Relaxed structures from a DFT study of EtI adsorbed on amorphous SiO2 with 2.1 OSiMe3 and 2.1 OH per nm²

They can include metastable forms and reference structures, such as a clean host or a free molecule. Learned potentials proposed many of the starting structures, and made any amorphous part.

A slab (C11H41IO60Si32), relaxed in r2SCAN+rVV10 with the first 34 atoms held:
145
Lattice="12.0481 0 0 -0.1842 12.0409 0 0 0 35" pbc="T T F"
H 6.495 8.504 5
H 1.397 2.37 5.221
H 5.891 4.253 5.189
H 11.44 11.547 5.236
O 0.269 11.591 5.618
O 0.771 2.226 5.933
O 8.161 3.645 6.092
H 10.633 4.226 6.212
Si 6.606 3.958 6.436
Si 6.571 8.685 6.449
Si 0.771 0.764 6.654
O 7.192 10.182 6.744
H 2.94 4.14 6.884
Si 9.444 3.98 7.027
O 5.941 2.668 7.147
O 7.549 7.546 7.092
O 5.076 8.57 7.086
O 2.237 0.405 7.21
O 6.488 5.182 7.481
O 9.145 0.083 7.704
O 11.695 0.874 7.784
O 9.067 5.368 7.81
O 3.884 10.753 7.875
O 9.703 2.679 7.951
Si 7.654 6.183 7.968
Si 7.948 10.878 8
Si 3.326 0.06 8.346
Si 10.2 1.178 8.301
Si 4.285 9.267 8.312
O 8.806 9.659 8.647
O 2.967 8.441 8.835
O 6.863 11.426 9.101
O 5.329 9.28 9.562
O 2.308 11.819 9.685
Si 3.013 4.295 8.331
O 3.011 5.891 8.454
O 4.471 1.163 8.66
Si 5.363 2.514 8.665
O 4.385 3.746 8.989
O 1.807 3.591 9.157
O 7.315 6.436 9.527
Si 2.848 7.017 9.571
O 6.538 2.612 9.794
O 10.34 1.095 9.908
Si 9.203 9.475 10.214
O 1.407 6.777 10.278
O 10.679 10.02 10.505
O 11.741 3.258 10.564
O 4.141 7.019 10.568
Si 1.309 3.312 10.677
O 9.009 7.964 10.713
Si 7.104 11.481 10.7
O 9.044 3.169 10.782
Si 10.458 2.356 10.935
Si 4.967 8.389 10.904
Si 7.608 2.435 11
Si 7.666 7.081 10.96
Si 2.007 0.287 11.14
O 7.938 0.854 11.081
O 8.177 10.356 11.104
O 1.974 1.919 11.221
O 0.322 11.817 11.386
O 6.412 7.989 11.498
O 1.713 4.573 11.644
O 5.847 11.272 11.695
Si 1.174 6.116 11.752
O 3.967 9.241 11.84
Si 11.397 10.617 11.826
O 7.961 6.015 12.121
O 2.762 11.617 12.262
O 10.713 1.842 12.437
O 11.717 6.118 12.355
O 0.205 9.372 12.398
O 7.095 2.787 12.498
O 1.948 7.196 12.704
Si 3.359 10.262 12.935
O 10.305 11.276 12.86
Si 5.946 11.239 13.338
Si 1.145 8.462 13.37
H 7.992 10.323 13.405
Si 10.283 0.735 13.528
H 4.28 3.34 13.675
Si 8.294 6.304 13.702
Si 7.321 1.872 13.839
O 9.727 7.073 13.781
O 6.208 0.706 13.872
O 8.74 1.089 13.91
H 5.107 4.888 13.893
Si 11.24 6.529 13.882
O 2.283 9.493 13.872
O 7.138 10.256 13.852
O 4.567 10.66 13.923
H 7.058 8.147 14.137
C 4.563 4.095 14.414
O 7.147 7.218 14.391
O 0.124 7.779 14.416
O 8.509 4.939 14.494
H 7.858 4.254 14.713
H 3.644 4.536 14.807
O 11.176 0.824 14.852
O 11.435 5.283 14.859
O 7.034 2.82 15.111
H 10.717 9.706 15.11
H 4.874 8.536 15.323
H 1.527 11.286 15.279
Si 5.58 3.371 15.792
H 4.431 1.18 15.866
H 9.342 10.461 15.923
C 10.421 10.284 15.986
H 1.039 3.094 16.079
C 1.137 11.687 16.215
Si 11.34 11.894 16.168
H 9.883 3.032 16.311
H 1.807 0.607 16.402
C 4.94 8.522 16.406
H 1.89 4.588 16.5
Si 11.486 4.919 16.479
H 6.604 5.488 16.536
C 4.728 1.931 16.601
H 6.027 10.333 16.647
C 1.02 3.969 16.735
H 5.714 7.825 16.713
H 4.274 10.555 16.698
H 9.102 4.506 16.881
H 10.598 9.654 16.862
C 10.007 3.905 16.955
C 6.081 4.662 17.025
I 3.085 7.572 17.016
C 5.087 9.897 17.004
H 1.435 10.998 17.011
H 3.827 2.275 17.116
H 0.154 7.225 17.11
H 5.372 1.449 17.339
H 10.467 6.997 17.316
C 11.442 6.515 17.442
H 5.195 5.076 17.515
C 10.956 0.688 17.727
H 9.886 0.901 17.716
H 1.124 3.625 17.767
H 6.736 4.247 17.794
H 11.486 1.624 17.901
H 10.103 3.556 17.986
H 5.12 9.861 18.093
H 11.583 6.336 18.511
H 11.158 0.027 18.576

A slab (C11H41IO60Si32), relaxed in r2SCAN+rVV10 with the first 34 atoms held:
145
Lattice="12.0481 0 0 -0.1842 12.0409 0 0 0 35" pbc="T T F"
H 6.495 8.504 5
H 1.397 2.37 5.221
H 5.891 4.253 5.189
H 11.44 11.547 5.236
O 0.269 11.591 5.618
O 0.771 2.226 5.933
O 8.161 3.645 6.092
H 10.633 4.226 6.212
Si 6.606 3.958 6.436
Si 6.571 8.685 6.449
Si 0.771 0.764 6.654
O 7.192 10.182 6.744
H 2.94 4.14 6.884
Si 9.444 3.98 7.027
O 5.941 2.668 7.147
O 7.549 7.546 7.092
O 5.076 8.57 7.086
O 2.237 0.405 7.21
O 6.488 5.182 7.481
O 9.145 0.083 7.704
O 11.695 0.874 7.784
O 9.067 5.368 7.81
O 3.884 10.753 7.875
O 9.703 2.679 7.951
Si 7.654 6.183 7.968
Si 7.948 10.878 8
Si 3.326 0.06 8.346
Si 10.2 1.178 8.301
Si 4.285 9.267 8.312
O 8.806 9.659 8.647
O 2.967 8.441 8.835
O 6.863 11.426 9.101
O 5.329 9.28 9.562
O 2.308 11.819 9.685
Si 3.015 4.296 8.332
O 3.029 5.893 8.451
O 4.474 1.16 8.66
Si 5.366 2.512 8.667
O 4.383 3.741 8.991
O 1.803 3.607 9.163
O 7.313 6.445 9.525
Si 2.859 7.016 9.568
O 6.537 2.612 9.801
O 10.338 1.094 9.907
Si 9.2 9.473 10.21
O 1.418 6.779 10.27
O 10.681 10.023 10.46
O 11.738 3.253 10.573
O 4.146 7.024 10.571
Si 1.306 3.318 10.682
O 9.01 7.964 10.722
Si 7.1 11.48 10.701
O 9.043 3.163 10.798
Si 10.457 2.347 10.942
Si 4.969 8.394 10.912
Si 7.605 2.43 11.01
Si 7.671 7.074 10.962
Si 2.011 0.294 11.138
O 7.94 0.85 11.077
O 8.17 10.348 11.103
O 1.981 1.928 11.219
O 0.319 11.833 11.364
O 6.412 7.974 11.517
O 1.697 4.58 11.654
Si 1.17 6.127 11.742
O 5.843 11.28 11.698
Si 11.41 10.613 11.776
O 3.972 9.243 11.855
O 7.979 5.985 12.099
O 11.699 6.169 12.308
O 0.24 9.368 12.308
O 2.762 11.621 12.259
O 10.718 1.816 12.438
O 7.092 2.769 12.512
O 1.942 7.194 12.713
O 10.304 11.235 12.813
Si 3.356 10.27 12.948
Si 1.139 8.485 13.334
H 7.939 10.231 13.321
Si 5.938 11.237 13.345
Si 10.276 0.682 13.497
Si 8.33 6.182 13.688
Si 7.331 1.843 13.845
Si 11.254 6.555 13.85
O 9.717 7.027 13.797
O 7.127 10.252 13.842
O 6.195 0.703 13.892
O 8.736 1.032 13.879
O 2.257 9.515 13.87
O 4.557 10.67 13.936
H 4.26 3.536 13.977
H 6.76 7.761 14.005
H 5.272 4.983 14.131
O 8.654 4.797 14.412
O 7.128 6.98 14.431
O 0.086 7.846 14.376
H 8 4.149 14.722
C 4.698 4.24 14.69
O 11.17 0.72 14.824
O 11.57 5.315 14.798
O 7.12 2.776 15.143
H 3.882 4.778 15.181
H 10.503 9.632 15.229
H 0.438 2.575 15.649
H 1.895 3.567 15.683
H 9.029 10.499 15.679
H 1.228 10.882 15.805
H 4.519 1.245 16.019
Si 5.761 3.387 15.954
C 10.06 10.289 15.981
C 0.962 3.352 16.209
H 6.814 8.768 16.152
Si 11.039 11.856 16.228
Si 11.968 4.884 16.348
H 5.669 11.013 16.416
H 1.789 6.476 16.502
C 0.777 11.498 16.585
H 1.541 0.38 16.657
H 6.923 5.428 16.71
C 4.877 1.965 16.758
H 9.796 3.804 16.795
I 4.337 8.139 16.897
H 10.015 9.726 16.918
C 0.908 6.264 17.115
C 6.301 9.054 17.065
H 1.218 2.951 17.194
C 6.448 4.575 17.201
H 0.335 7.191 17.192
C 6.194 10.546 17.248
H 9.419 1.124 17.294
H 4.012 2.33 17.318
C 10.385 4.586 17.278
H 9.774 5.492 17.291
H 7.201 10.975 17.301
H 5.528 1.437 17.459
H 0.888 10.959 17.529
C 10.436 0.832 17.574
H 10.999 1.745 17.773
H 7.185 4.091 17.846
H 5.647 4.971 17.83
H 6.756 8.55 17.914
H 1.257 5.995 18.115
H 5.665 10.802 18.167
H 10.571 4.289 18.313
H 10.376 0.264 18.506

A slab (C11H41IO60Si32), relaxed in r2SCAN+rVV10 with the first 34 atoms held:
145
Lattice="12.0481 0 0 -0.1842 12.0409 0 0 0 35" pbc="T T F"
H 6.495 8.504 5
H 1.397 2.37 5.221
H 5.891 4.253 5.189
H 11.44 11.547 5.236
O 0.269 11.591 5.618
O 0.771 2.226 5.933
O 8.161 3.645 6.092
H 10.633 4.226 6.212
Si 6.606 3.958 6.436
Si 6.571 8.685 6.449
Si 0.771 0.764 6.654
O 7.192 10.182 6.744
H 2.94 4.14 6.884
Si 9.444 3.98 7.027
O 5.941 2.668 7.147
O 7.549 7.546 7.092
O 5.076 8.57 7.086
O 2.237 0.405 7.21
O 6.488 5.182 7.481
O 9.145 0.083 7.704
O 11.695 0.874 7.784
O 9.067 5.368 7.81
O 3.884 10.753 7.875
O 9.703 2.679 7.951
Si 7.654 6.183 7.968
Si 7.948 10.878 8
Si 3.326 0.06 8.346
Si 10.2 1.178 8.301
Si 4.285 9.267 8.312
O 8.806 9.659 8.647
O 2.967 8.441 8.835
O 6.863 11.426 9.101
O 5.329 9.28 9.562
O 2.308 11.819 9.685
Si 3.017 4.296 8.329
O 3.024 5.893 8.451
O 4.47 1.163 8.66
Si 5.362 2.513 8.662
O 4.385 3.745 8.99
O 1.809 3.596 9.155
O 7.321 6.422 9.533
Si 2.849 7.017 9.567
O 6.537 2.614 9.787
O 10.337 1.095 9.907
Si 9.203 9.478 10.216
O 1.4 6.769 10.256
O 10.675 10.03 10.521
O 11.74 3.26 10.552
O 4.133 7.026 10.574
Si 1.307 3.313 10.673
O 9.018 7.958 10.702
Si 7.109 11.474 10.708
O 9.04 3.175 10.76
Si 10.453 2.363 10.923
Si 4.968 8.394 10.908
Si 7.608 2.438 10.988
Si 7.675 7.082 10.959
Si 2.001 0.287 11.134
O 7.925 0.858 11.089
O 8.177 10.353 11.092
O 1.973 1.922 11.22
O 0.317 11.825 11.378
O 6.415 7.987 11.489
O 1.703 4.575 11.643
Si 1.164 6.118 11.732
O 5.856 11.257 11.714
Si 11.388 10.635 11.84
O 3.981 9.242 11.863
O 7.971 6.039 12.148
O 11.706 6.124 12.339
O 2.749 11.606 12.253
O 10.697 1.867 12.43
O 0.193 9.384 12.413
O 7.101 2.817 12.483
O 1.942 7.203 12.675
Si 3.357 10.265 12.949
O 10.342 11.313 12.9
Si 1.145 8.465 13.356
Si 5.932 11.272 13.353
Si 10.276 0.77 13.537
H 4.602 4.188 13.658
Si 8.268 6.414 13.719
Si 7.319 1.908 13.827
O 9.741 7.106 13.803
O 7.169 10.331 13.824
O 6.203 0.745 13.876
O 8.74 1.143 13.931
H 4.096 2.504 13.85
Si 11.241 6.531 13.867
H 7.07 8.319 13.904
O 2.281 9.483 13.882
O 4.539 10.714 13.937
O 7.16 7.441 14.304
C 4.263 3.443 14.384
O 0.156 7.749 14.416
H 1.898 0.038 14.496
H 7.757 4.376 14.731
O 8.371 5.124 14.652
H 3.298 3.779 14.77
O 11.417 5.271 14.837
H 7.428 10.448 14.753
O 11.154 0.932 14.866
O 7 2.88 15.082
H 11.111 9.906 15.085
C 1.754 0.224 15.561
H 2.13 1.23 15.764
Si 5.495 3.244 15.764
Si 12.004 0.086 16.015
H 5.955 5.669 16.005
H 1.262 3.309 16.148
C 11.177 10.382 16.063
H 2.195 11.556 16.109
H 4.919 0.92 16.372
H 10.078 2.975 16.358
H 1.93 4.917 16.448
Si 11.52 4.982 16.467
H 10.169 10.4 16.491
H 8.66 8.473 16.624
C 1.147 4.215 16.747
C 5.737 4.842 16.685
H 11.795 9.745 16.7
H 6.975 7.954 16.773
C 5.047 1.857 16.917
H 9.178 4.397 16.879
C 10.127 3.87 16.982
H 10.536 7.176 17.07
H 4.831 5.093 17.241
H 0.243 7.23 17.181
C 7.794 8.452 17.282
H 4.109 2.071 17.436
H 6.56 4.764 17.4
C 11.417 6.608 17.379
I 7.159 10.54 17.364
C 11.701 0.84 17.689
H 5.821 1.714 17.675
H 0.012 1.866 17.759
H 1.313 3.955 17.796
H 10.638 0.831 17.941
H 10.241 3.553 18.022
H 0.178 0.249 18.445
H 11.347 6.448 18.458
H 8.388 6.856 18.544
C 8.088 7.904 18.651
H 8.905 8.439 19.136
H 7.212 7.941 19.298

A slab (C11H41IO60Si32), relaxed in r2SCAN+rVV10 with the first 34 atoms held:
145
Lattice="12.0481 0 0 -0.1842 12.0409 0 0 0 35" pbc="T T F"
H 6.495 8.504 5
H 1.397 2.37 5.221
H 5.891 4.253 5.189
H 11.44 11.547 5.236
O 0.269 11.591 5.618
O 0.771 2.226 5.933
O 8.161 3.645 6.092
H 10.633 4.226 6.212
Si 6.606 3.958 6.436
Si 6.571 8.685 6.449
Si 0.771 0.764 6.654
O 7.192 10.182 6.744
H 2.94 4.14 6.884
Si 9.444 3.98 7.027
O 5.941 2.668 7.147
O 7.549 7.546 7.092
O 5.076 8.57 7.086
O 2.237 0.405 7.21
O 6.488 5.182 7.481
O 9.145 0.083 7.704
O 11.695 0.874 7.784
O 9.067 5.368 7.81
O 3.884 10.753 7.875
O 9.703 2.679 7.951
Si 7.654 6.183 7.968
Si 7.948 10.878 8
Si 3.326 0.06 8.346
Si 10.2 1.178 8.301
Si 4.285 9.267 8.312
O 8.806 9.659 8.647
O 2.967 8.441 8.835
O 6.863 11.426 9.101
O 5.329 9.28 9.562
O 2.308 11.819 9.685
Si 3.014 4.295 8.332
O 3.021 5.892 8.453
O 4.473 1.161 8.66
Si 5.366 2.513 8.667
O 4.384 3.743 8.991
O 1.804 3.604 9.163
O 7.319 6.434 9.53
Si 2.856 7.017 9.569
O 6.537 2.612 9.802
O 10.34 1.094 9.907
Si 9.203 9.47 10.209
O 1.416 6.781 10.276
O 10.686 10.013 10.466
O 11.738 3.256 10.574
O 4.145 7.021 10.57
Si 1.306 3.318 10.682
O 9.01 7.962 10.719
Si 7.101 11.477 10.702
O 9.044 3.161 10.8
Si 10.459 2.346 10.943
Si 4.968 8.394 10.909
Si 7.606 2.428 11.009
Si 7.668 7.076 10.965
Si 2.01 0.294 11.138
O 7.941 0.848 11.077
O 8.177 10.351 11.101
O 1.978 1.927 11.221
O 0.321 11.828 11.366
O 6.412 7.984 11.503
O 1.7 4.579 11.654
Si 1.173 6.127 11.747
O 5.85 11.274 11.704
O 3.961 9.243 11.843
Si 11.409 10.611 11.781
O 7.969 6.007 12.124
O 11.707 6.165 12.326
O 0.242 9.37 12.324
O 2.762 11.624 12.261
O 10.725 1.816 12.438
O 7.094 2.767 12.513
O 1.95 7.194 12.715
O 10.301 11.237 12.813
Si 3.359 10.271 12.94
Si 1.148 8.485 13.34
H 7.968 10.257 13.322
Si 5.951 11.223 13.353
Si 10.284 0.685 13.502
Si 8.311 6.277 13.707
Si 7.334 1.841 13.846
H 4.304 3.474 13.834
O 9.729 7.072 13.791
O 7.141 10.22 13.822
O 6.212 0.689 13.895
O 8.746 1.047 13.888
Si 11.253 6.566 13.861
O 2.272 9.51 13.876
O 4.566 10.652 13.929
H 5.256 4.958 13.991
H 7.011 8.079 14.117
O 7.147 7.166 14.403
O 0.107 7.84 14.391
C 4.685 4.21 14.549
O 8.568 4.917 14.498
H 7.937 4.21 14.704
O 11.18 0.719 14.825
O 11.529 5.327 14.823
H 3.822 4.722 14.984
O 7.104 2.794 15.129
H 10.485 9.653 15.212
H 4.642 8.556 15.424
H 0.403 2.598 15.691
H 1.854 3.598 15.729
H 9.014 10.496 15.738
H 1.223 10.901 15.844
Si 5.718 3.415 15.878
H 4.566 1.225 16.038
C 10.059 10.291 15.989
H 4.682 6.972 16.2
Si 11.024 11.864 16.241
C 0.919 3.38 16.252
Si 11.917 4.907 16.379
C 4.672 8.05 16.387
H 6.811 5.517 16.607
H 1.747 6.505 16.588
H 6.826 8.191 16.63
C 0.762 11.52 16.618
H 1.523 0.404 16.691
C 4.82 2.033 16.727
H 9.741 3.826 16.818
H 3.761 8.303 16.932
H 10.052 9.714 16.919
C 6.343 4.663 17.102
H 3.891 2.403 17.169
H 1.173 2.983 17.239
C 0.84 6.294 17.16
H 0.262 7.219 17.209
C 5.909 8.419 17.166
H 9.383 1.121 17.269
C 10.33 4.608 17.301
H 9.721 5.515 17.313
H 5.423 1.611 17.534
I 6.009 10.56 17.525
C 10.398 0.845 17.566
H 0.866 10.988 17.568
H 5.517 5.038 17.713
H 10.951 1.763 17.769
H 7.078 4.215 17.775
H 1.14 6.029 18.177
H 5.939 7.98 18.16
H 10.515 4.311 18.337
H 10.325 0.28 18.499

A slab (C9H36O60Si32), relaxed in r2SCAN+rVV10 with the first 34 atoms held:
137
Lattice="12.0481 0 0 -0.1842 12.0409 0 0 0 31" pbc="T T F"
H 6.495 8.504 5
H 1.397 2.37 5.221
H 5.891 4.253 5.189
H 11.44 11.547 5.236
O 0.269 11.591 5.618
O 0.771 2.226 5.933
O 8.161 3.645 6.092
H 10.633 4.226 6.212
Si 6.606 3.958 6.436
Si 6.571 8.685 6.449
Si 0.771 0.764 6.654
O 7.192 10.182 6.744
H 2.94 4.14 6.884
Si 9.444 3.98 7.027
O 5.941 2.668 7.147
O 7.549 7.546 7.092
O 5.076 8.57 7.086
O 2.237 0.405 7.21
O 6.488 5.182 7.481
O 9.145 0.083 7.704
O 11.695 0.874 7.784
O 9.067 5.368 7.81
O 3.884 10.753 7.875
O 9.703 2.679 7.951
Si 7.654 6.183 7.968
Si 7.948 10.878 8
Si 3.326 0.06 8.346
Si 10.2 1.178 8.301
Si 4.285 9.267 8.312
O 8.806 9.659 8.647
O 2.967 8.441 8.835
O 6.863 11.426 9.101
O 5.329 9.28 9.562
O 2.308 11.819 9.685
Si 3.015 4.297 8.332
O 3.024 5.893 8.453
O 4.473 1.161 8.66
Si 5.365 2.513 8.666
O 4.384 3.743 8.991
O 1.805 3.605 9.163
O 7.319 6.438 9.529
Si 2.856 7.017 9.57
O 6.537 2.612 9.799
O 10.337 1.093 9.907
Si 9.203 9.472 10.21
O 1.415 6.781 10.274
O 10.684 10.02 10.467
O 11.738 3.254 10.567
O 4.144 7.023 10.572
Si 1.306 3.318 10.681
O 9.011 7.963 10.721
Si 7.102 11.477 10.701
O 9.043 3.163 10.793
Si 10.457 2.349 10.938
Si 4.968 8.394 10.91
Si 7.606 2.43 11.006
Si 7.668 7.078 10.966
Si 2.011 0.295 11.138
O 7.937 0.849 11.079
O 8.178 10.353 11.103
O 1.982 1.928 11.221
O 0.32 11.836 11.363
O 6.413 7.985 11.505
O 1.693 4.58 11.655
Si 1.167 6.128 11.745
O 5.848 11.267 11.699
O 3.963 9.244 11.846
Si 11.411 10.617 11.78
O 7.967 6.005 12.12
O 11.699 6.168 12.321
O 0.247 9.377 12.318
O 2.759 11.621 12.264
O 10.721 1.823 12.435
O 7.094 2.771 12.509
O 1.943 7.194 12.714
O 10.31 11.243 12.82
Si 3.359 10.269 12.945
Si 1.144 8.486 13.337
H 7.961 10.25 13.33
Si 5.947 11.223 13.345
Si 10.285 0.693 13.5
Si 8.31 6.237 13.709
Si 7.334 1.843 13.839
H 4.28 3.473 13.817
O 9.716 7.056 13.798
O 7.14 10.237 13.838
O 6.21 0.691 13.882
O 8.746 1.046 13.888
Si 11.246 6.566 13.858
O 2.27 9.508 13.877
O 4.565 10.657 13.934
H 5.266 4.932 13.998
H 6.985 7.997 14.221
O 8.603 4.851 14.444
O 7.134 7.07 14.447
O 0.093 7.848 14.382
C 4.674 4.191 14.541
H 7.952 4.188 14.724
O 11.183 0.744 14.824
O 11.54 5.33 14.818
H 3.824 4.721 14.979
O 7.095 2.779 15.132
H 10.514 9.673 15.225
H 0.464 2.623 15.691
H 1.882 3.668 15.767
H 9.057 10.517 15.765
H 1.266 10.937 15.77
H 4.442 1.225 15.884
Si 5.686 3.365 15.866
C 10.104 10.313 16.007
Si 11.075 11.887 16.232
C 0.945 3.415 16.269
Si 11.889 4.907 16.381
H 1.578 0.435 16.625
C 4.786 1.935 16.638
C 0.823 11.547 16.56
H 6.764 5.44 16.659
H 1.657 6.569 16.688
H 9.739 3.748 16.752
H 10.113 9.736 16.937
C 6.278 4.584 17.132
H 3.91 2.294 17.186
C 0.732 6.318 17.212
H 0.117 7.22 17.24
H 9.469 1.137 17.34
H 5.423 1.397 17.343
H 1.191 3.018 17.258
C 10.288 4.546 17.255
H 9.647 5.432 17.254
H 0.952 11.007 17.502
C 10.495 0.858 17.593
H 5.437 4.964 17.718
H 11.053 1.776 17.779
H 6.989 4.125 17.823
H 0.991 6.056 18.241
H 10.454 4.249 18.293
H 10.465 0.287 18.524
